Relaxed structures from a DFT study of one Rh atom on free-standing monolayer 1T-TiS2 with one S vacancy in the upper face

They can include metastable forms and reference structures, such as a clean host or a free molecule. Learned potentials proposed many of the starting structures, and made any amorphous part.

A slab (RhS31Ti16, net moment 3 μB), relaxed in r2SCAN+rVV10:
48
Lattice="13.645 0 0 -6.8225 11.8169 0 0 0 17" pbc="T T F"
S 5.042 10.694 6.809
S 0.161 2.019 6.894
S 3.555 2.032 7.03
S 10.027 1.999 7.039
S -5.116 10.87 7.045
S 5.143 4.843 7.103
S -1.717 4.899 7.149
S 1.74 4.951 7.143
S -3.413 7.826 7.12
S 6.794 7.756 7.06
S -1.684 10.827 7.13
S 6.764 1.995 7.168
S 8.524 4.876 7.181
S 0.019 7.871 7.164
S 3.432 7.927 7.247
S 1.662 10.863 7.172
Ti 11.97 0.995 7.828
Ti 6.827 9.731 8.183
Ti 1.938 1.128 8.271
Ti 5.091 6.652 8.432
Ti 0.058 3.981 8.486
Ti -1.693 6.874 8.528
Ti -3.428 9.854 8.479
Ti 8.468 0.931 8.592
Ti 5.192 0.982 8.617
Ti 10.255 3.878 8.575
Ti 3.405 3.958 8.584
Ti 8.569 6.84 8.567
Ti 1.764 6.968 8.612
Ti -0.061 9.811 8.573
Ti 3.409 10.017 8.591
Ti 6.861 3.868 8.653
S 12.019 2.659 9.763
S 8.446 8.921 9.805
S 3.29 0.007 9.869
Rh 12.113 0.217 9.933
S 1.668 2.852 9.878
S -0.018 5.848 9.944
S -1.763 8.845 9.944
S 5.107 2.937 10.013
S 8.548 2.978 10.022
S 3.439 5.927 9.989
S 10.237 5.882 9.961
S 6.771 5.96 9.954
S 1.706 8.874 9.986
S 5.347 9.689 10.019
S -0.083 11.757 10.022
S 3.028 11.787 10.191

A slab (RhS31Ti16, net moment 1 μB), relaxed in r2SCAN+rVV10:
48
Lattice="13.645 0 0 -6.8225 11.8169 0 0 0 17" pbc="T T F"
S 0.039 1.984 6.844
S 3.551 2.054 6.834
S 6.818 7.715 6.835
S 5.123 10.79 6.847
S 10.081 2.058 6.902
S -1.726 4.933 6.942
S 1.73 4.949 6.939
S 3.401 7.844 6.94
S -0.021 7.89 6.93
S 1.688 10.844 6.944
S 6.82 1.98 7.004
S 5.168 4.894 6.981
S 8.517 4.921 7.004
S -3.43 7.863 6.952
S -5.193 10.874 6.964
S -1.702 10.855 6.952
Ti 11.883 1.018 7.975
Ti 1.945 1.17 8.088
Ti 6.781 9.546 8.091
Ti 0.001 3.984 8.307
Ti -1.704 6.935 8.343
Ti 1.701 6.895 8.343
Ti -0.036 9.825 8.344
Ti 3.373 9.824 8.31
Ti -3.476 9.884 8.309
Ti 8.54 0.943 8.417
Ti 5.223 0.978 8.41
Ti 10.276 3.949 8.416
Ti 3.459 4.014 8.383
Ti 5.075 6.814 8.384
Ti 8.585 6.804 8.411
Ti 6.854 3.92 8.472
S 3.314 0.049 9.682
S 1.691 2.874 9.693
S -0.01 5.915 9.744
S -1.742 8.883 9.749
S 1.694 8.867 9.745
S 5.179 8.913 9.696
S 8.438 8.921 9.684
S 8.568 2.931 9.825
S -1.657 3.003 9.767
S 5.109 2.951 9.815
S -3.392 5.943 9.813
S 3.372 5.93 9.812
S 6.821 5.916 9.816
S -0.021 11.782 9.813
S 3.395 11.751 9.768
Rh 12.3 0.778 10.166

A slab (RhS31Ti16, net moment 3 μB), relaxed in r2SCAN+rVV10:
48
Lattice="13.645 0 0 -6.8225 11.8169 0 0 0 17" pbc="T T F"
S 3.541 2.046 6.856
S 10.148 2.002 6.905
S 6.81 7.789 6.9
S 5.075 10.81 6.875
S -0.005 1.912 6.996
S 6.829 1.988 6.973
S -1.709 4.924 6.992
S 5.137 4.922 6.971
S 8.546 4.935 6.989
S 1.72 4.954 6.991
S -3.411 7.877 6.991
S -0.005 7.876 7.005
S 3.391 7.909 7.03
S -1.673 10.833 6.991
S 1.719 10.803 7.031
S -5.168 10.86 6.992
Ti 1.976 1.141 8.136
Ti 11.791 1.001 8.187
Ti 6.767 9.712 8.18
Ti 5.23 0.968 8.405
Ti 8.533 0.975 8.379
Ti -0.03 3.915 8.371
Ti 6.821 3.934 8.433
Ti 3.455 4.046 8.401
Ti 10.209 3.972 8.423
Ti -1.68 6.91 8.406
Ti 1.707 6.894 8.4
Ti 5.108 6.901 8.373
Ti 8.541 6.854 8.425
Ti -3.443 9.831 8.371
Ti 0.004 9.853 8.402
Ti 3.438 9.864 8.504
S 3.349 0.058 9.713
S 1.724 2.877 9.713
S 11.963 2.874 9.749
S 8.465 8.93 9.746
S 10.177 0.175 9.843
S 5.13 2.966 9.802
S 8.536 2.978 9.812
S -0.009 5.884 9.802
S 3.393 5.901 9.83
S 6.844 5.91 9.808
S 10.229 5.908 9.824
S 5.237 8.735 9.836
S -1.735 8.871 9.803
S 1.721 8.874 9.849
S -0.02 11.807 9.835
Rh 5.28 10.932 10.144

A slab (RhS31Ti16, net moment 3 μB), relaxed in r2SCAN+rVV10:
48
Lattice="13.645 0 0 -6.8225 11.8169 0 0 0 17" pbc="T T F"
S -0.005 2.025 6.981
S -5.071 10.809 6.974
S 5.064 10.811 6.976
S 3.463 2.002 7.131
S 10.183 2 7.137
S 6.821 7.81 7.123
S 6.822 1.99 7.221
S -1.739 4.932 7.16
S 1.735 4.932 7.158
S 5.133 4.914 7.219
S 8.51 4.914 7.221
S -3.423 7.847 7.158
S 3.419 7.848 7.157
S -0.003 7.881 7.172
S -1.685 10.858 7.158
S 1.681 10.858 7.159
Ti 6.817 9.901 8.345
Ti 12.007 0.948 8.388
Ti 1.642 0.956 8.37
Ti -0.003 3.943 8.486
Ti -3.416 9.852 8.484
Ti 3.408 9.852 8.484
Ti 5.095 0.985 8.6
Ti 8.547 0.988 8.6
Ti 3.399 3.921 8.599
Ti 6.819 3.941 8.64
Ti 10.241 3.919 8.601
Ti -1.709 6.896 8.583
Ti 1.703 6.896 8.579
Ti 5.121 6.91 8.6
Ti 8.519 6.909 8.601
Ti -0.003 9.849 8.585
S -1.645 2.863 9.912
S 1.645 2.862 9.907
S -5.179 8.969 9.898
S 5.173 8.965 9.898
Rh -6.817 11.813 9.903
S -3.529 11.813 9.905
S 3.521 11.81 9.911
S 5.088 2.94 10.024
S 8.555 2.939 10.026
S -3.41 5.915 9.993
S -0.002 5.881 9.953
S 3.405 5.914 9.991
S 6.821 5.94 10.023
S -1.737 8.881 9.953
S 1.731 8.879 9.953
S -0.003 11.814 9.993

A slab (RhS31Ti16, net moment 2 μB), relaxed in r2SCAN+rVV10:
48
Lattice="13.645 0 0 -6.8225 11.8169 0 0 0 17" pbc="T T F"
Rh 0.002 -0.001 6.86
S -0.002 2.207 7.04
S -4.91 10.712 7.042
S 4.91 10.715 7.039
S 3.559 2.051 7.093
S 10.085 2.055 7.094
S 6.826 7.709 7.094
S 6.823 1.987 7.285
S 5.135 4.913 7.284
S 8.513 4.914 7.285
S -1.745 4.986 7.277
S 1.742 4.986 7.274
S -3.376 7.813 7.275
S 3.375 7.815 7.274
S -0.001 7.878 7.31
S -1.632 10.834 7.275
S 1.632 10.835 7.277
Ti 1.919 1.112 8.298
Ti 11.72 1.111 8.293
Ti 6.819 9.599 8.298
Ti 0.001 3.934 8.602
Ti -3.415 9.85 8.605
Ti 3.416 9.849 8.602
Ti 5.173 0.956 8.694
Ti 8.462 0.952 8.689
Ti 3.423 4.006 8.687
Ti 10.229 4.013 8.688
Ti 5.065 6.849 8.688
Ti -1.686 6.91 8.73
Ti 1.682 6.907 8.73
Ti 8.581 6.859 8.695
Ti -0.005 9.822 8.73
Ti 6.828 3.936 8.777
S 3.289 0.06 9.935
S 10.345 0.061 9.931
S 1.692 2.831 9.932
S 11.942 2.828 9.931
S 5.216 8.936 9.932
S 8.415 8.939 9.935
S 6.818 0.021 10.14
S 5.089 2.946 10.096
S 8.541 2.947 10.095
S -0.004 5.862 10.107
S 3.42 5.904 10.135
S 6.815 5.937 10.096
S 10.213 5.901 10.14
S -1.754 8.891 10.111
S 1.744 8.889 10.107

A slab (RhS31Ti16, net moment 1 μB), relaxed in r2SCAN+rVV10:
48
Lattice="13.645 0 0 -6.8225 11.8169 0 0 0 17" pbc="T T F"
S -0.03 1.971 6.738
S 1.543 10.844 6.707
S 6.748 1.947 6.849
S 3.438 1.971 6.825
S 10.156 1.996 6.789
S 5.08 4.755 6.82
S -1.725 4.878 6.883
S 1.687 4.862 6.905
S 8.505 4.894 6.927
S -3.437 7.81 6.926
S -0.026 7.803 6.891
S 5.154 10.72 6.931
S -5.102 10.781 6.871
S -1.751 10.77 6.876
S 3.468 7.843 6.973
S 6.743 7.9 7.104
Ti 3.131 9.987 8.013
Ti 1.707 0.959 8.126
Ti 11.794 0.951 8.081
Ti 5.106 6.529 8.158
Ti 5.051 0.938 8.319
Ti 8.403 1.027 8.253
Ti -0.021 3.823 8.26
Ti 3.327 3.821 8.345
Ti 6.861 3.831 8.34
Ti 10.248 3.895 8.284
Ti -1.698 6.794 8.311
Ti 1.696 6.86 8.29
Ti -0.116 9.795 8.284
Ti 8.533 6.825 8.372
Ti -3.389 9.76 8.354
Ti 7.006 9.893 8.363
S 3.333 11.762 9.543
S 1.753 8.892 9.614
S 11.893 2.819 9.71
S 5.077 2.88 9.721
S 8.525 2.884 9.729
S 0.005 5.834 9.698
S 10.253 5.828 9.741
S 3.436 5.865 9.688
S 6.753 5.852 9.726
S -1.682 8.805 9.739
S -3.464 11.793 9.687
S -0.033 11.771 9.674
Rh 0.055 1.005 9.807
S 1.661 2.86 9.754
S -5.026 8.786 9.777
S 6.216 10.752 10.293

A slab (RhS31Ti16, net moment 3 μB), relaxed in r2SCAN+rVV10:
48
Lattice="13.645 0 0 -6.8225 11.8169 0 0 0 17" pbc="T T F"
S 0.083 2.103 6.809
S 5.153 10.668 6.894
S 10.106 2.131 7.038
S 6.84 7.723 7.027
S -5.148 10.812 7.042
S 3.503 2.055 7.058
S 5.2 4.942 7.102
S 3.405 7.835 7.143
S -3.396 7.862 7.129
S -1.66 10.859 7.118
S 1.723 10.854 7.149
S 6.863 1.998 7.179
S -1.754 4.947 7.17
S 1.673 4.881 7.247
S 8.477 4.962 7.167
S 0.017 7.865 7.163
Ti 11.948 0.951 7.83
Ti 1.812 1.036 8.181
Ti 6.815 9.575 8.268
Ti 3.608 4.082 8.43
Ti 0.024 9.847 8.526
Ti 3.404 9.776 8.487
Ti -3.425 9.857 8.477
Ti 5.183 0.975 8.564
Ti 8.591 0.999 8.572
Ti -0.15 3.855 8.588
Ti 10.251 4.017 8.59
Ti 1.671 6.805 8.613
Ti 8.568 6.829 8.615
Ti 5.097 6.889 8.583
Ti -1.703 6.964 8.573
Ti 6.904 3.941 8.653
S 3.321 0.042 9.803
S 10.527 0.079 9.764
Rh 12.688 1.22 9.934
S -1.719 8.922 9.942
S 1.749 8.909 9.944
S 5.189 8.946 9.876
S 8.461 8.965 9.866
S 6.847 0.011 9.959
S 1.106 2.339 10.018
S 8.518 2.925 10.02
S 5.047 2.973 9.953
S -0.009 5.902 9.985
S 3.41 5.875 9.988
S 6.833 5.926 10.012
S -3.401 6.012 10.02
S -1.874 3.305 10.191

A slab (RhS31Ti16, net moment 2 μB), relaxed in r2SCAN+rVV10:
48
Lattice="13.645 0 0 -6.8225 11.8169 0 0 0 17" pbc="T T F"
S 3.572 2.071 7.034
S 10.073 2.069 7.026
S 6.824 7.763 7
S 6.826 1.998 7.101
S 5.131 4.94 7.138
S 8.517 4.942 7.129
S -3.39 7.84 7.105
S 3.396 7.84 7.1
S 0 7.864 7.106
S -5.108 10.828 7.07
S -1.68 10.839 7.093
S 1.68 10.834 7.084
S 5.113 10.828 7.066
S -1.691 4.922 7.169
S 1.69 4.922 7.172
S 0 1.912 7.33
Ti 2.037 0.965 8.324
Ti 11.606 0.966 8.315
Ti 6.822 9.587 8.261
Ti 5.217 1.004 8.544
Ti 8.434 1.006 8.534
Ti -1.697 6.914 8.541
Ti 1.683 6.92 8.53
Ti -3.379 9.811 8.466
Ti -0.005 9.842 8.483
Ti 3.366 9.822 8.452
Ti 3.413 3.941 8.585
Ti 10.232 3.942 8.583
Ti -0.006 4.024 8.595
Ti 6.831 3.976 8.58
Ti 5.05 6.824 8.558
Ti 8.59 6.818 8.561
Rh -0.002 1.585 9.624
S 5.183 8.926 9.832
S 8.452 8.929 9.841
S -1.721 8.887 9.928
S 1.708 8.89 9.923
S -3.402 11.8 9.895
S 3.392 11.799 9.889
S 1.869 2.949 9.989
S 5.15 2.941 9.963
S 8.482 2.936 9.965
S 11.768 2.946 9.989
S -0.004 5.945 10
S 6.818 5.928 9.955
S -3.421 5.956 9.985
S 3.41 5.958 9.976
S -0.005 11.803 9.96

A slab (RhS31Ti16, net moment 2 μB), relaxed in r2SCAN+rVV10:
48
Lattice="13.645 0 0 -6.8225 11.8169 0 0 0 17" pbc="T T F"
S 10.112 2.039 6.998
S 3.555 2.068 7.032
S 6.809 7.703 7.032
S -0.026 1.993 7.067
S 6.819 1.987 7.133
S 5.124 4.919 7.096
S 8.511 4.918 7.133
S -1.75 4.973 7.102
S 1.699 4.958 7.087
S -0.036 7.898 7.111
S 3.378 7.867 7.088
S 1.64 10.845 7.102
S 5.083 10.842 7.068
S -3.433 7.905 7.173
S -1.74 10.836 7.173
S -5.195 10.877 7.332
Ti 11.688 1.129 8.263
Ti 1.827 1.303 8.324
Ti 6.608 9.582 8.324
Ti 8.409 0.974 8.549
Ti -0.032 4.002 8.462
Ti 3.453 4.037 8.529
Ti 10.183 4.047 8.55
Ti 5.052 6.807 8.529
Ti -1.717 6.914 8.538
Ti 1.663 6.917 8.483
Ti -0.024 9.847 8.538
Ti 3.341 9.844 8.462
Ti 5.088 1.005 8.59
Ti 6.837 3.93 8.581
Ti 8.496 6.907 8.59
Ti -3.372 9.825 8.6
Rh -5.486 11.045 9.626
S 10.291 0.046 9.836
S 11.928 2.881 9.835
S 1.663 2.996 9.895
S -0.016 5.909 9.924
S 1.697 8.876 9.924
S 5.059 8.878 9.895
S 6.835 -0.001 9.984
S 3.454 0.166 9.991
S 5.092 3.014 9.96
S 8.513 2.963 9.954
S -3.404 5.897 9.984
S 3.359 5.938 9.953
S 6.758 5.9 9.96
S 8.406 8.742 9.991
S -1.712 8.866 10.002

A slab (RhS31Ti16, net moment 3 μB), relaxed in r2SCAN+rVV10:
48
Lattice="13.645 0 0 -6.8225 11.8169 0 0 0 17" pbc="T T F"
S 3.486 2 6.913
S 10.097 2.045 6.869
S 6.831 7.793 6.914
S -5.074 10.804 6.871
S -0.006 1.912 7.002
S 6.809 1.985 6.982
S 1.703 4.924 7.001
S 5.095 4.934 6.999
S 8.505 4.922 6.982
S -1.725 4.951 6.999
S -3.396 7.903 7.036
S 0 7.874 7.014
S 3.407 7.876 7.002
S -1.724 10.8 7.037
S 1.67 10.83 7
S 5.162 10.861 7.004
Ti 11.661 1.142 8.149
Ti 1.834 0.996 8.191
Ti 6.875 9.726 8.194
Ti 5.098 0.969 8.385
Ti 8.402 0.971 8.411
Ti 0.016 3.918 8.381
Ti 6.814 3.94 8.439
Ti 3.426 3.966 8.431
Ti 10.179 4.049 8.411
Ti -1.715 6.895 8.41
Ti 1.677 6.907 8.413
Ti 5.1 6.861 8.433
Ti 8.531 6.913 8.384
Ti -0.012 9.849 8.411
Ti 3.435 9.839 8.383
Ti -3.452 9.866 8.511
S 10.285 0.055 9.725
S 11.915 2.877 9.724
S 3.458 0.158 9.846
S 1.675 2.867 9.753
S 5.101 2.974 9.815
S 8.506 2.964 9.808
S -3.399 5.902 9.841
S 0.003 5.881 9.81
S 3.409 5.906 9.83
S 6.794 5.906 9.815
S 8.413 8.735 9.847
S 1.728 8.869 9.811
S 5.174 8.928 9.755
S 0.007 11.804 9.841
S -1.728 8.871 9.856
Rh -5.321 10.944 10.131
